Relaxed structures: Fm-3m InTe(111) on F-43m GaP(110)

5 cells of InTe(111) on 4 of GaP(110), with [1-21] along [1-10]; the film is strained by +1.2% and −0.8% in the plane and −0.2% along its normal. The learned potential PET-MAD placed the film on the substrate, for up to three pairs of terminations. DFT then relaxed up to 6 Å on each side of the interface, with the rest of the substrate held and the rest of the film rigid, and the same atoms of each slab alone.

The strained slab of Fm-3m InTe(111) alone (20 In and 20 Te atoms), relaxed in r2SCAN+rVV10:
40
Lattice="-7.6854 0 0 -3.8427 -10.8689 0 0 0 25.6" pbc="T T F"
In -6.755 -8.823 6.605
In -2.912 -6.65 6.604
In -6.755 -4.476 6.604
In -2.913 -2.303 6.605
In -6.755 -0.128 6.604
Te -4.205 -8.812 8.482
Te -8.048 -6.639 8.482
Te -4.205 -4.465 8.482
Te -8.048 -2.291 8.482
Te -4.205 -0.117 8.481
In -9.332 -8.815 10.302
In -5.489 -6.641 10.302
In -1.646 -4.467 10.302
In -5.489 -2.293 10.302
In -1.646 -0.12 10.302
Te -6.798 -8.815 12.121
Te -2.955 -6.641 12.121
Te -6.798 -4.468 12.121
Te -2.955 -2.294 12.121
Te -6.798 -0.12 12.121
In -4.236 -8.815 13.906
In -8.079 -6.641 13.906
In -4.236 -4.468 13.906
In -8.079 -2.294 13.906
In -4.236 -0.12 13.906
Te -9.381 -8.811 15.566
Te -5.538 -6.638 15.566
Te -1.696 -4.464 15.566
Te -5.538 -2.29 15.566
Te -1.696 -0.116 15.566
In -6.746 -8.834 17.658
In -2.903 -6.661 17.658
In -6.746 -4.487 17.658
In -2.903 -2.313 17.658
In -6.746 -0.139 17.658
Te -4.205 -8.832 19.031
Te -8.047 -6.658 19.031
Te -4.205 -4.485 19.031
Te -8.047 -2.311 19.031
Te -4.205 -0.137 19.031

The interface (40 Ga, 20 In, 40 P and 20 Te atoms), relaxed in r2SCAN+rVV10:
120
Lattice="-7.6854 0 0 -3.8427 -10.8689 0 0 0 46.08" pbc="T T F"
P -7.692 -9.667 6.673
P -3.849 -9.667 6.673
P -7.692 -4.232 6.673
P -3.849 -4.232 6.673
Ga -9.613 -8.53 7.273
Ga -5.77 -8.53 7.273
Ga -5.77 -3.096 7.273
Ga -1.927 -3.096 7.273
Ga -7.686 -5.433 8.723
Ga -3.843 -5.433 8.723
Ga -3.843 0.001 8.723
Ga 0 0.001 8.723
P -9.609 -6.791 8.809
P -5.766 -6.791 8.809
P -5.766 -1.357 8.809
P -1.924 -1.357 8.809
P -7.686 -9.533 10.7
P -3.843 -9.533 10.7
Ga -9.606 -8.165 10.737
Ga -5.763 -8.165 10.737
P -7.686 -4.099 10.7
P -3.843 -4.099 10.7
Ga -5.763 -2.731 10.737
Ga -1.92 -2.731 10.737
P -9.607 -6.793 12.636
P -5.764 -6.793 12.636
Ga -7.685 -5.434 12.636
Ga -3.843 -5.434 12.636
P -5.764 -1.359 12.636
P -1.921 -1.359 12.636
Ga -3.843 0 12.636
Ga 0 0 12.636
P -7.685 -9.51 14.557
P -3.843 -9.51 14.557
Ga -9.607 -8.152 14.557
Ga -5.764 -8.152 14.557
P -7.685 -4.076 14.557
P -3.843 -4.076 14.557
Ga -5.764 -2.717 14.557
Ga -1.921 -2.717 14.557
P -9.607 -6.793 16.479
P -5.764 -6.793 16.479
Ga -7.685 -5.434 16.479
Ga -3.843 -5.434 16.479
P -5.764 -1.359 16.479
P -1.921 -1.359 16.479
Ga -3.843 0 16.479
Ga 0 0 16.479
P -7.685 -9.51 18.4
P -3.843 -9.51 18.4
Ga -9.607 -8.152 18.4
Ga -5.764 -8.152 18.4
P -7.685 -4.076 18.4
P -3.843 -4.076 18.4
Ga -5.764 -2.717 18.4
Ga -1.921 -2.717 18.4
Ga -3.84 -10.864 20.329
P -9.602 -6.805 20.328
P -5.763 -6.808 20.333
Ga -7.682 -5.439 20.32
Ga -3.84 -5.45 20.301
P -5.766 -1.367 20.33
P -1.915 -1.368 20.328
Ga -3.839 -0.015 20.299
P -7.681 -9.498 22.221
P -3.839 -4.066 22.222
P -3.836 -9.496 22.271
Ga -9.596 -8.133 22.29
Ga -5.764 -8.137 22.3
P -7.681 -4.064 22.253
Ga -5.76 -2.707 22.284
Ga -1.918 -2.705 22.283
Ga -3.839 -5.785 23.775
Ga -3.835 -0.331 23.782
Ga -7.681 -5.678 23.934
Ga -7.678 -0.283 23.926
P -9.597 -6.937 24.313
P -5.766 -6.933 24.326
P -5.747 -1.512 24.313
P -1.923 -1.508 24.307
Te -7.632 -4.378 26.807
Te -7.666 -8.773 26.878
Te -11.473 -10.728 26.956
Te -3.814 -2.23 27.056
Te -3.8 -6.456 27.153
In -8.867 -6.539 28.335
In -1.212 -2.175 28.253
In -8.919 -10.854 28.419
In -5.209 -8.67 28.384
In -5.177 -4.32 28.465
Te -6.309 -10.787 30.423
Te -10.152 -8.675 30.432
Te -6.39 -6.478 30.409
Te -2.448 -4.298 30.44
Te -6.395 -2.131 30.376
In -11.469 -10.832 32.08
In -7.626 -8.659 32.08
In -3.783 -6.485 32.08
In -7.626 -4.311 32.08
In -3.783 -2.137 32.08
Te -8.907 -10.832 33.865
Te -5.064 -8.659 33.865
Te -8.907 -6.485 33.865
Te -5.064 -4.311 33.865
Te -1.221 -2.137 33.865
In -6.358 -10.834 35.681
In -10.201 -8.66 35.681
In -6.358 -6.487 35.681
In -2.515 -4.313 35.681
In -6.358 -2.139 35.681
Te -11.486 -10.834 37.479
Te -7.643 -8.66 37.479
Te -3.801 -6.486 37.479
Te -7.643 -4.313 37.479
Te -3.801 -2.139 37.479
In -8.941 -10.835 39.416
In -5.098 -8.662 39.416
In -8.941 -6.488 39.416
In -5.098 -4.314 39.416
In -1.256 -2.14 39.416

The strained slab of Fm-3m InTe(111) alone (20 In and 20 Te atoms), relaxed in r2SCAN+rVV10:
40
Lattice="-7.6854 0 0 -3.8427 -10.8689 0 0 0 25.6" pbc="T T F"
Te -3.983 -10.868 6.581
Te -7.825 -8.693 6.582
Te -3.98 -6.52 6.583
Te -7.824 -4.346 6.582
Te -3.981 -2.172 6.582
In -9.134 -10.867 7.967
In -5.29 -8.694 7.968
In -9.131 -6.52 7.971
In -5.29 -4.346 7.968
In -1.447 -2.172 7.97
Te -6.327 -10.83 10.06
Te -10.171 -8.658 10.06
Te -6.328 -6.483 10.059
Te -2.485 -4.31 10.06
Te -6.327 -2.135 10.06
In -11.474 -10.84 11.71
In -7.632 -8.666 11.71
In -3.789 -6.492 11.71
In -7.632 -4.319 11.71
In -3.789 -2.145 11.71
Te -8.912 -10.84 13.494
Te -5.07 -8.666 13.494
Te -8.913 -6.492 13.494
Te -5.07 -4.319 13.494
Te -1.227 -2.145 13.494
In -6.364 -10.841 15.31
In -10.206 -8.668 15.31
In -6.364 -6.494 15.31
In -2.521 -4.32 15.31
In -6.364 -2.146 15.31
Te -11.492 -10.841 17.108
Te -7.649 -8.668 17.108
Te -3.806 -6.494 17.108
Te -7.649 -4.32 17.108
Te -3.806 -2.146 17.108
In -8.947 -10.843 19.046
In -5.104 -8.669 19.046
In -8.947 -6.495 19.046
In -5.104 -4.322 19.046
In -1.261 -2.148 19.046
